Relaxed structures: F-43m BP(111)B on Pbam Ca2SnO4(010)

4 cells of BP(111)B on 2 of Ca2SnO4(010), with [1-10] along [001]; the film is strained by +3.7% and +2.1% in the plane and −0.6% along its normal. The learned potential PET-MAD placed the film on the substrate, for up to three pairs of terminations. DFT then relaxed up to 6 Å on each side of the interface, with the rest of the substrate held and the rest of the film rigid, and the same atoms of each slab alone.

The strained slab of F-43m BP(111)B alone (36 B and 36 P atoms), relaxed in r2SCAN+rVV10:
72
Lattice="-6.5358 0 0 -3.2679 -5.7479 0 0 0 35.84" pbc="T T F"
B -4.906 -1.999 6.997
P -1.639 -0.092 7.558
P -6.479 -2.924 7.774
P -3.334 -2.925 7.774
P -4.906 -0.172 7.777
B -6.467 -4.924 8.333
B -3.346 -4.925 8.333
B -1.639 -1.914 8.333
B -4.906 -2.007 8.715
P -6.544 -4.872 10.346
P -3.27 -4.873 10.346
P -1.639 -2.002 10.347
P -4.907 -2.001 10.55
B -8.175 -3.911 11.012
B -4.907 -3.935 11.041
B -6.561 -1.027 11.041
B -3.253 -1.026 11.041
P -8.175 -3.91 13.001
P -4.907 -3.91 13.001
P -6.541 -1.036 13.001
P -3.273 -1.036 13.001
B -6.541 -2.948 13.636
B -3.273 -2.948 13.636
B -4.907 -0.074 13.636
B -1.639 -0.074 13.636
P -6.541 -2.952 15.599
P -3.273 -2.952 15.599
P -4.907 -0.078 15.599
P -1.639 -0.078 15.599
B -6.541 -4.864 16.234
B -3.273 -4.864 16.234
B -4.907 -1.99 16.234
B -1.639 -1.99 16.234
P -6.541 -4.868 18.197
P -3.273 -4.868 18.197
P -4.907 -1.994 18.197
P -1.639 -1.994 18.197
B -8.175 -3.906 18.832
B -4.907 -3.906 18.832
B -6.541 -1.032 18.832
B -3.273 -1.032 18.832
P -8.175 -3.91 20.795
P -4.907 -3.91 20.795
P -6.541 -1.036 20.795
P -3.273 -1.036 20.795
B -6.541 -2.948 21.43
B -3.273 -2.948 21.43
B -4.907 -0.074 21.43
B -1.639 -0.074 21.43
P -6.541 -2.952 23.392
P -3.273 -2.952 23.392
P -4.907 -0.078 23.392
P -1.639 -0.078 23.392
B -6.541 -4.864 24.028
B -3.273 -4.864 24.028
B -4.907 -1.99 24.028
B -1.639 -1.99 24.028
P -6.543 -4.854 25.99
P -3.274 -4.86 25.995
P -4.914 -1.99 25.991
P -1.637 -1.99 25.991
B -8.171 -3.895 26.633
B -4.915 -3.895 26.633
B -6.545 -1.03 26.631
B -3.275 -1.023 26.584
P -3.282 -1.017 28.623
P -8.14 -3.874 28.677
P -4.961 -3.874 28.677
P -6.549 -1.049 28.679
B -3.282 -2.999 28.843
B -4.975 -0.018 28.84
B -1.59 -0.018 28.837

The interface (36 B, 16 Ca, 32 O, 36 P and 8 Sn atoms), relaxed in r2SCAN+rVV10:
128
Lattice="-6.5358 0 0 -3.2679 -5.7479 0 0 0 56" pbc="T T F"
O -4.905 -1.869 7.143
O -1.637 -1.869 7.143
Ca -6.538 -0.511 7.38
Ca -3.27 -0.511 7.38
O -6.536 -4.233 8.449
O -3.268 -4.233 8.449
Sn -8.17 -2.897 8.879
Sn -4.902 -2.897 8.879
O -6.537 -1.609 9.459
O -3.268 -1.609 9.459
Ca -6.535 -5.338 10.7
Ca -3.267 -5.338 10.7
O -8.17 -3.673 10.761
O -4.902 -3.673 10.761
O -4.903 -0.788 11.878
O -1.635 -0.788 11.878
Ca -6.536 -2.471 11.974
Ca -3.268 -2.471 11.974
O -6.536 -4.443 13.257
O -3.268 -4.443 13.257
Sn -4.902 0 13.733
Sn -1.634 0 13.733
O -6.536 -1.305 14.208
O -3.268 -1.305 14.208
Ca -6.536 -3.277 15.491
Ca -3.268 -3.277 15.491
O -8.17 -4.962 15.603
O -4.902 -4.962 15.603
O -4.902 -2.088 16.702
O -1.634 -2.088 16.702
Ca -6.536 -0.403 16.814
Ca -3.268 -0.403 16.814
O -6.536 -4.179 18.098
O -3.268 -4.179 18.098
Sn -4.902 -2.874 18.573
Sn -1.634 -2.874 18.573
O -6.536 -1.569 19.048
O -3.268 -1.569 19.048
Ca -3.268 -5.377 20.251
Ca -6.536 -5.349 20.318
O -8.186 -3.672 20.446
O -4.886 -3.672 20.446
O -4.932 -0.803 21.496
O -1.604 -0.803 21.496
Ca -6.536 -2.5 21.695
Ca -3.268 -2.506 21.672
O -6.536 -4.566 22.745
O -3.268 -4.424 23.231
Sn -4.846 -0.015 23.347
Sn -1.69 -0.015 23.347
O -3.268 -1.422 23.802
O -6.536 -1.246 23.82
O -7.779 -5.131 25.337
O -5.294 -5.131 25.338
Ca -3.268 -3.289 25.385
B -6.536 -5.103 25.948
Ca -6.536 -1.077 26.001
P -4.884 -2.237 27.922
P -1.652 -2.237 27.922
P -6.536 -5.076 27.959
P -3.268 -5.038 28.003
B -8.165 -4.122 28.623
B -4.907 -4.121 28.623
B -6.536 -1.252 28.628
B -3.268 -1.265 28.585
P -8.159 -4.13 30.582
P -4.914 -4.13 30.582
P -6.536 -1.263 30.576
P -3.268 -1.252 30.562
B -6.536 -3.17 31.225
B -3.268 -3.17 31.202
B -4.901 -0.297 31.21
B -1.636 -0.297 31.21
P -6.536 -3.166 33.178
P -3.268 -3.166 33.178
P -4.902 -0.292 33.178
P -1.634 -0.292 33.178
B -6.536 -5.078 33.813
B -3.268 -5.078 33.813
B -4.902 -2.204 33.813
B -1.634 -2.204 33.813
P -6.536 -5.082 35.775
P -3.268 -5.082 35.775
P -4.902 -2.208 35.775
P -1.634 -2.208 35.775
B -8.17 -4.12 36.41
B -4.902 -4.12 36.41
B -6.536 -1.246 36.41
B -3.268 -1.246 36.41
P -8.17 -4.124 38.373
P -4.902 -4.124 38.373
P -6.536 -1.25 38.373
P -3.268 -1.25 38.373
B -6.536 -3.162 39.008
B -3.268 -3.162 39.008
B -4.902 -0.288 39.008
B -1.634 -0.288 39.008
P -6.536 -3.166 40.971
P -3.268 -3.166 40.971
P -4.902 -0.292 40.971
P -1.634 -0.292 40.971
B -6.536 -5.078 41.606
B -3.268 -5.078 41.606
B -4.902 -2.204 41.606
B -1.634 -2.204 41.606
P -6.536 -5.082 43.569
P -3.268 -5.082 43.569
P -4.902 -2.208 43.569
P -1.634 -2.208 43.569
B -8.17 -4.12 44.204
B -4.902 -4.12 44.204
B -6.536 -1.246 44.204
B -3.268 -1.246 44.204
P -8.177 -4.12 46.168
P -4.9 -4.12 46.167
P -6.538 -1.236 46.167
P -3.269 -1.242 46.171
B -6.538 -3.153 46.76
B -3.271 -3.16 46.807
B -4.91 -0.277 46.809
B -1.63 -0.277 46.81
P -6.545 -3.147 48.799
P -3.276 -3.178 48.856
P -4.956 -0.256 48.854
P -1.599 -0.256 48.853
B -6.545 -5.129 49.02
B -4.853 -2.148 49.014
B -1.702 -2.148 49.017

The interface (36 B, 16 Ca, 32 O, 36 P and 8 Sn atoms), relaxed in r2SCAN+rVV10:
128
Lattice="-6.5358 0 0 -3.2679 -5.7479 0 0 0 56" pbc="T T F"
O -6.536 -4.664 7.193
O -3.268 -4.664 7.193
Sn -4.903 -0.036 7.804
Sn -1.635 -0.036 7.804
O -6.536 -1.327 8.172
O -3.268 -1.327 8.172
Ca -6.536 -3.281 9.374
Ca -3.268 -3.281 9.374
O -8.171 -4.953 9.629
O -4.904 -4.953 9.629
O -4.904 -2.093 10.641
O -1.636 -2.093 10.641
Ca -6.537 -0.406 10.826
Ca -3.269 -0.406 10.826
O -6.536 -4.179 12.073
O -3.268 -4.179 12.073
Sn -4.902 -2.874 12.514
Sn -1.634 -2.874 12.514
O -6.536 -1.569 12.99
O -3.268 -1.569 12.99
Ca -6.536 -5.345 14.273
Ca -3.268 -5.345 14.273
O -8.17 -3.66 14.385
O -4.902 -3.66 14.385
O -4.902 -0.786 15.484
O -1.634 -0.786 15.484
Ca -6.536 -2.471 15.596
Ca -3.268 -2.471 15.596
O -6.536 -4.443 16.88
O -3.268 -4.443 16.88
Sn -4.902 0 17.355
Sn -1.634 0 17.355
O -6.536 -1.305 17.83
O -3.268 -1.305 17.83
Ca -6.536 -3.277 19.113
Ca -3.268 -3.277 19.113
O -8.17 -4.962 19.225
O -4.902 -4.962 19.225
O -4.883 -2.087 20.336
O -1.651 -2.087 20.336
Ca -6.535 -0.428 20.338
Ca -3.267 -0.395 20.447
O -3.266 -4.132 21.633
O -6.535 -4.202 21.756
Sn -8.154 -2.876 22.204
Sn -4.915 -2.876 22.204
O -6.534 -1.572 22.556
O -3.266 -1.575 22.803
Ca -3.266 -5.323 23.589
Ca -6.535 -5.434 24.141
O -8.169 -3.712 24.07
O -4.898 -3.713 24.069
O -5.358 -0.663 25.257
O -1.166 -0.664 25.26
Ca -6.53 -2.763 25.41
Ca -3.262 -2.4 25.503
B -6.529 -0.388 25.953
P -3.261 -0.147 27.663
P -8.176 -3.07 27.768
P -4.882 -3.07 27.768
P -6.53 -0.142 27.857
B -8.133 -4.967 28.423
B -4.925 -4.966 28.425
B -6.529 -2.107 28.416
B -3.261 -2.059 28.409
P -8.158 -4.96 30.384
P -4.899 -4.959 30.386
P -6.528 -2.082 30.385
P -3.261 -2.074 30.371
B -6.529 -3.997 31.019
B -3.26 -3.992 31.014
B -4.892 -1.119 31.02
B -1.629 -1.12 31.02
P -6.528 -3.991 32.983
P -3.26 -3.991 32.983
P -4.894 -1.117 32.983
P -1.626 -1.117 32.983
B -8.162 -3.03 33.619
B -4.894 -3.03 33.619
B -6.528 -0.156 33.619
B -3.26 -0.156 33.619
P -8.162 -3.034 35.581
P -4.894 -3.034 35.581
P -6.528 -0.16 35.581
P -3.26 -0.16 35.581
B -8.162 -4.946 36.217
B -4.894 -4.946 36.217
B -6.528 -2.072 36.217
B -3.26 -2.072 36.217
P -8.162 -4.949 38.179
P -4.894 -4.949 38.179
P -6.528 -2.075 38.179
P -3.26 -2.075 38.179
B -6.528 -3.988 38.814
B -3.26 -3.988 38.814
B -4.894 -1.114 38.814
B -1.626 -1.114 38.814
P -6.528 -3.991 40.777
P -3.26 -3.991 40.777
P -4.894 -1.117 40.777
P -1.626 -1.117 40.777
B -8.162 -3.03 41.412
B -4.894 -3.03 41.412
B -6.528 -0.156 41.412
B -3.26 -0.156 41.412
P -8.162 -3.034 43.375
P -4.894 -3.034 43.375
P -6.528 -0.16 43.375
P -3.26 -0.16 43.375
B -8.162 -4.946 44.01
B -4.894 -4.946 44.01
B -6.528 -2.072 44.01
B -3.26 -2.072 44.01
P -8.16 -4.946 45.973
P -4.901 -4.945 45.974
P -6.529 -2.068 45.977
P -3.262 -2.061 45.973
B -6.532 -3.985 46.613
B -3.263 -3.978 46.566
B -4.89 -1.102 46.616
B -1.634 -1.102 46.615
P -3.269 -3.972 48.605
P -6.536 -4.004 48.662
P -4.859 -1.082 48.659
P -1.68 -1.081 48.66
B -8.113 -2.973 48.82
B -4.962 -2.973 48.823
B -6.537 -0.207 48.826
